Relaxed structures: P63/mmc Pt2Si3(0001) on P63/mmc Zn(0001)

4 cells of Pt2Si3(0001) on 9 of Zn(0001), with [2-1-10] along [11-20]; the film is strained by +1.0% and +1.0% in the plane and −0.5% along its normal. The learned potential PET-MAD placed the film on the substrate, for up to three pairs of terminations. DFT then relaxed up to 6 Å on each side of the interface, with the rest of the substrate held and the rest of the film rigid, and the same atoms of each slab alone.

The interface (16 Pt, 24 Si and 45 Zn atoms), relaxed in r2SCAN+rVV10:
85
Lattice="7.8833 0 0 -3.9416 6.8271 0 0 0 34.56" pbc="T T F"
Zn 1.306 0.759 6.547
Zn 3.934 0.759 6.547
Zn 6.561 0.759 6.547
Zn -0.008 3.034 6.547
Zn 2.62 3.034 6.547
Zn 5.248 3.034 6.547
Zn -1.322 5.31 6.547
Zn 1.306 5.31 6.547
Zn 3.934 5.31 6.547
Zn -0.005 1.516 8.925
Zn 2.623 1.516 8.925
Zn 5.25 1.516 8.925
Zn -1.319 3.792 8.925
Zn 1.309 3.792 8.925
Zn 3.937 3.792 8.925
Zn -2.633 6.068 8.925
Zn -0.005 6.068 8.925
Zn 2.623 6.068 8.925
Zn 1.314 0.759 11.221
Zn 3.942 0.759 11.221
Zn 6.569 0.759 11.221
Zn 0 3.034 11.221
Zn 2.628 3.034 11.221
Zn 5.255 3.034 11.221
Zn -1.314 5.31 11.221
Zn 1.314 5.31 11.221
Zn 3.942 5.31 11.221
Zn 3.942 3.757 13.447
Zn 2.668 1.515 13.467
Zn 5.217 1.516 13.472
Zn 0.003 1.566 13.459
Zn -2.557 6.052 13.455
Zn 2.565 6.054 13.46
Zn -1.329 3.819 13.563
Zn 1.34 3.819 13.581
Zn 0.004 6.021 13.851
Zn 1.292 0.793 15.548
Zn 3.946 5.282 15.488
Zn 6.604 0.801 15.559
Zn 0.003 3.22 15.745
Zn 3.944 0.72 16.009
Zn 2.566 3.008 16.063
Zn 5.324 3.007 16.071
Zn -1.727 5.474 16.679
Zn 1.717 5.474 16.659
Pt 3.948 4.365 17.947
Pt 2.092 0.972 17.994
Pt 5.797 0.967 18
Pt 0.006 4.294 18.114
Si 3.939 6.717 18.724
Si 2.007 3.218 18.861
Si 5.878 3.216 18.865
Si -0.004 6.563 18.858
Si 1.934 0.989 20.398
Si 5.827 0.982 20.41
Si 3.883 4.446 20.358
Si -0.063 4.335 20.486
Pt 3.86 6.729 21.2
Pt 1.927 3.277 21.27
Pt 5.766 3.272 21.269
Pt -0.096 6.655 21.26
Si 0.29 1.913 22.712
Si 4.2 1.908 22.699
Si -1.709 5.317 22.708
Si 2.256 5.356 22.678
Pt -1.599 2.99 23.933
Pt 2.343 2.99 23.933
Pt -3.569 6.403 23.933
Pt 0.372 6.403 23.933
Si 2.343 0.714 24.747
Si 6.284 0.714 24.747
Si 0.372 4.127 24.747
Si 4.313 4.127 24.747
Si -1.608 2.994 26.329
Si 2.333 2.994 26.329
Si -3.579 6.408 26.329
Si 0.362 6.408 26.329
Pt 2.333 0.719 27.247
Pt 6.275 0.719 27.247
Pt 0.362 4.133 27.247
Pt 4.304 4.133 27.247
Si 0.361 1.856 28.008
Si 4.303 1.856 28.008
Si -1.61 5.269 28.008
Si 2.332 5.269 28.008

The strained slab of P63/mmc Pt2Si3(0001) alone (16 Pt and 24 Si atoms), relaxed in r2SCAN+rVV10:
40
Lattice="7.8833 0 0 -3.9416 6.8271 0 0 0 23.04" pbc="T T F"
Pt 1.857 0.951 6.586
Pt 5.796 0.95 6.585
Pt -0.115 4.362 6.586
Pt 3.827 4.366 6.585
Si 1.853 3.229 7.185
Si 5.792 3.228 7.185
Si -0.12 6.64 7.185
Si 3.822 6.645 7.185
Si 1.792 0.992 8.918
Si 5.732 0.991 8.918
Si -0.179 4.403 8.918
Si 3.763 4.406 8.918
Pt 1.766 3.284 9.642
Pt 5.706 3.283 9.642
Pt -0.206 6.696 9.642
Pt 3.735 6.698 9.642
Si 0.185 1.911 11.151
Si 4.125 1.91 11.15
Si -1.786 5.323 11.152
Si 2.155 5.325 11.151
Pt -1.706 2.994 12.351
Pt 2.235 2.994 12.351
Pt -3.677 6.408 12.351
Pt 0.264 6.408 12.351
Si 2.235 0.718 13.165
Si 6.176 0.718 13.165
Si 0.264 4.132 13.165
Si 4.206 4.132 13.165
Si -1.716 2.999 14.747
Si 2.226 2.999 14.747
Si -3.687 6.413 14.747
Si 0.255 6.413 14.747
Pt 2.225 0.724 15.665
Pt 6.167 0.724 15.665
Pt 0.255 4.137 15.665
Pt 4.196 4.137 15.665
Si 0.253 1.86 16.426
Si 4.195 1.86 16.426
Si -1.718 5.274 16.426
Si 2.224 5.274 16.426

The interface (16 Pt, 24 Si and 45 Zn atoms), relaxed in r2SCAN+rVV10:
85
Lattice="7.8833 0 0 -3.9416 6.8271 0 0 0 35.84" pbc="T T F"
Zn 1.306 0.759 7.123
Zn 3.934 0.759 7.123
Zn 6.561 0.759 7.123
Zn -0.008 3.034 7.123
Zn 2.62 3.034 7.123
Zn 5.248 3.034 7.123
Zn -1.322 5.31 7.123
Zn 1.306 5.31 7.123
Zn 3.934 5.31 7.123
Zn -0.005 1.516 9.501
Zn 2.623 1.516 9.501
Zn 5.25 1.516 9.501
Zn -1.319 3.792 9.501
Zn 1.309 3.792 9.501
Zn 3.937 3.792 9.501
Zn -2.633 6.068 9.501
Zn -0.005 6.068 9.501
Zn 2.623 6.068 9.501
Zn 1.314 0.759 11.797
Zn 3.942 0.759 11.797
Zn 6.569 0.759 11.797
Zn 0 3.034 11.797
Zn 2.628 3.034 11.797
Zn 5.255 3.034 11.797
Zn -1.314 5.31 11.797
Zn 1.314 5.31 11.797
Zn 3.942 5.31 11.797
Zn -2.63 6.067 14.036
Zn -0.07 1.515 14.072
Zn 2.699 1.512 14.073
Zn -1.346 3.738 14.068
Zn 3.98 3.731 14.075
Zn 0.029 6.12 14.069
Zn 2.594 6.127 14.074
Zn 1.32 3.786 14.15
Zn 5.256 1.515 14.851
Zn 1.305 0.758 16.25
Zn -1.321 5.309 16.257
Zn 3.936 5.311 16.256
Zn -0.034 3.017 16.37
Zn 2.642 3.022 16.375
Zn 1.308 5.34 16.366
Zn 3.814 0.684 17.071
Zn 6.687 0.682 17.074
Zn 5.249 3.172 17.075
Si -2.64 6.056 18.696
Si -0.653 2.654 18.787
Si 3.253 2.657 18.787
Si 1.303 6.041 18.785
Pt 3.277 0.371 19.718
Pt 7.213 0.37 19.723
Pt 1.3 3.784 19.722
Pt 5.244 3.776 19.722
Si 1.306 1.494 20.605
Si 5.247 1.503 20.628
Si -0.676 4.925 20.604
Si 3.285 4.923 20.606
Si 3.284 0.357 22.175
Si 7.235 0.355 22.178
Si 1.317 3.772 22.164
Si 5.258 3.775 22.178
Pt 1.323 1.499 23.021
Pt 5.266 1.49 23.024
Pt -0.644 4.904 23.02
Pt 3.289 4.903 23.022
Si -0.666 2.643 24.386
Si 3.275 2.643 24.386
Si -2.637 6.057 24.386
Si 1.304 6.057 24.386
Pt 1.302 1.508 25.741
Pt 5.244 1.508 25.741
Pt -0.669 4.922 25.741
Pt 3.273 4.922 25.741
Si 3.273 0.37 26.456
Si 7.215 0.37 26.456
Si 1.302 3.783 26.456
Si 5.244 3.783 26.456
Si 1.299 1.502 28.219
Si 5.24 1.502 28.219
Si -0.672 4.916 28.219
Si 3.27 4.916 28.219
Pt 3.27 0.365 28.781
Pt 7.212 0.365 28.781
Pt 1.299 3.779 28.781
Pt 5.241 3.779 28.781

The strained slab of P63/mmc Pt2Si3(0001) alone (16 Pt and 24 Si atoms), relaxed in r2SCAN+rVV10:
40
Lattice="7.8833 0 0 -3.9416 6.8271 0 0 0 23.04" pbc="T T F"
Si -0.667 2.64 6.641
Si 3.275 2.64 6.641
Si -2.638 6.053 6.641
Si 1.304 6.053 6.641
Pt 3.272 0.366 7.377
Pt 7.214 0.366 7.377
Pt 1.302 3.779 7.377
Pt 5.243 3.779 7.377
Si 1.303 1.503 8.274
Si 5.244 1.503 8.274
Si -0.668 4.916 8.274
Si 3.274 4.916 8.274
Si 3.294 0.35 9.872
Si 7.235 0.35 9.872
Si 1.323 3.764 9.872
Si 5.264 3.764 9.872
Pt 1.326 1.486 10.665
Pt 5.268 1.486 10.665
Pt -0.645 4.899 10.665
Pt 3.297 4.899 10.665
Si -0.664 2.636 12.032
Si 3.278 2.636 12.032
Si -2.635 6.05 12.032
Si 1.307 6.05 12.032
Pt 1.304 1.501 13.387
Pt 5.246 1.501 13.387
Pt -0.666 4.915 13.387
Pt 3.275 4.915 13.387
Si 3.276 0.363 14.101
Si 7.217 0.363 14.101
Si 1.305 3.776 14.101
Si 5.246 3.776 14.101
Si 1.301 1.495 15.865
Si 5.243 1.495 15.865
Si -0.67 4.909 15.865
Si 3.272 4.909 15.865
Pt 3.273 0.358 16.427
Pt 7.214 0.358 16.427
Pt 1.302 3.772 16.427
Pt 5.243 3.772 16.427

The interface (16 Pt, 24 Si and 45 Zn atoms), relaxed in r2SCAN+rVV10:
85
Lattice="7.8833 0 0 -3.9416 6.8271 0 0 0 35.84" pbc="T T F"
Zn 1.306 0.759 7.061
Zn 3.934 0.759 7.061
Zn 6.561 0.759 7.061
Zn -0.008 3.034 7.061
Zn 2.62 3.034 7.061
Zn 5.248 3.034 7.061
Zn -1.322 5.31 7.061
Zn 1.306 5.31 7.061
Zn 3.934 5.31 7.061
Zn -0.005 1.516 9.439
Zn 2.623 1.516 9.439
Zn 5.25 1.516 9.439
Zn -1.319 3.792 9.439
Zn 1.309 3.792 9.439
Zn 3.937 3.792 9.439
Zn -2.633 6.068 9.439
Zn -0.005 6.068 9.439
Zn 2.623 6.068 9.439
Zn 1.314 0.759 11.735
Zn 3.942 0.759 11.735
Zn 6.569 0.759 11.735
Zn 0 3.034 11.735
Zn 2.628 3.034 11.735
Zn 5.255 3.034 11.735
Zn -1.314 5.31 11.735
Zn 1.314 5.31 11.735
Zn 3.942 5.31 11.735
Zn 2.667 1.467 14.023
Zn 5.224 1.469 14.006
Zn -1.284 3.848 14.002
Zn 3.938 3.798 13.962
Zn 1.285 3.85 14.022
Zn -2.56 6.066 14.018
Zn 2.563 6.067 14.023
Zn 0.003 1.518 14.101
Zn 0.001 6.067 14.755
Zn 2.622 3.055 16.206
Zn 5.248 3.054 16.192
Zn 3.935 5.317 16.203
Zn 1.334 0.755 16.304
Zn 6.534 0.757 16.307
Zn -0.008 3.074 16.309
Zn 3.932 0.902 16.976
Zn -1.434 5.26 16.995
Zn 1.411 5.266 16.992
Si 1.938 0.367 18.723
Si 5.899 0.371 18.725
Si -0.022 3.76 18.725
Si 3.915 3.771 18.663
Pt -0.022 1.458 19.546
Pt 3.918 1.462 19.567
Pt -1.996 4.874 19.554
Pt 1.949 4.879 19.557
Si 1.943 2.706 20.699
Si 5.882 2.707 20.706
Si -0.029 6.113 20.707
Si 3.912 6.098 20.669
Pt -0.04 2.075 22.233
Pt 3.902 2.078 22.237
Pt -2.016 5.489 22.233
Pt 1.936 5.489 22.238
Si 1.928 0.9 23.076
Si 5.87 0.901 23.076
Si -0.043 4.313 23.072
Si 3.9 4.311 23.078
Si -0.043 1.94 24.635
Si 3.899 1.94 24.635
Si -2.013 5.353 24.635
Si 1.928 5.353 24.635
Pt 1.928 0.769 25.46
Pt 5.869 0.769 25.46
Pt -0.043 4.182 25.46
Pt 3.898 4.182 25.46
Si -0.043 0.194 27.051
Si 3.899 0.194 27.051
Si -2.014 3.608 27.051
Si 1.928 3.608 27.051
Pt 1.928 1.4 28.178
Pt 5.87 1.4 28.178
Pt -0.042 4.814 28.178
Pt 3.899 4.814 28.178
Si -0.043 2.515 28.805
Si 3.898 2.515 28.805
Si -2.014 5.929 28.805
Si 1.927 5.929 28.805

The strained slab of P63/mmc Pt2Si3(0001) alone (16 Pt and 24 Si atoms), relaxed in r2SCAN+rVV10:
40
Lattice="7.8833 0 0 -3.9416 6.8271 0 0 0 23.04" pbc="T T F"
Si 1.964 0.401 6.57
Si 5.905 0.401 6.57
Si -0.007 3.815 6.57
Si 3.934 3.815 6.57
Pt -0.008 1.513 7.2
Pt 3.934 1.513 7.2
Pt -1.978 4.927 7.2
Pt 1.963 4.927 7.2
Si 1.955 2.746 8.383
Si 5.897 2.746 8.383
Si -0.015 6.16 8.384
Si 3.926 6.16 8.384
Pt -0.016 2.156 9.897
Pt 3.925 2.156 9.897
Pt -1.987 5.569 9.897
Pt 1.954 5.569 9.897
Si 1.953 0.98 10.739
Si 5.895 0.98 10.739
Si -0.018 4.393 10.739
Si 3.924 4.393 10.739
Si -0.03 2.025 12.298
Si 3.912 2.025 12.298
Si -2.001 5.439 12.298
Si 1.941 5.439 12.298
Pt 1.94 0.854 13.123
Pt 5.882 0.854 13.123
Pt -0.031 4.268 13.123
Pt 3.911 4.268 13.123
Si -0.03 0.28 14.713
Si 3.912 0.28 14.713
Si -2.001 3.693 14.713
Si 1.941 3.693 14.713
Pt 1.941 1.486 15.84
Pt 5.883 1.486 15.84
Pt -0.03 4.899 15.84
Pt 3.912 4.899 15.84
Si -0.031 2.601 16.467
Si 3.911 2.601 16.467
Si -2.002 6.015 16.467
Si 1.94 6.015 16.467
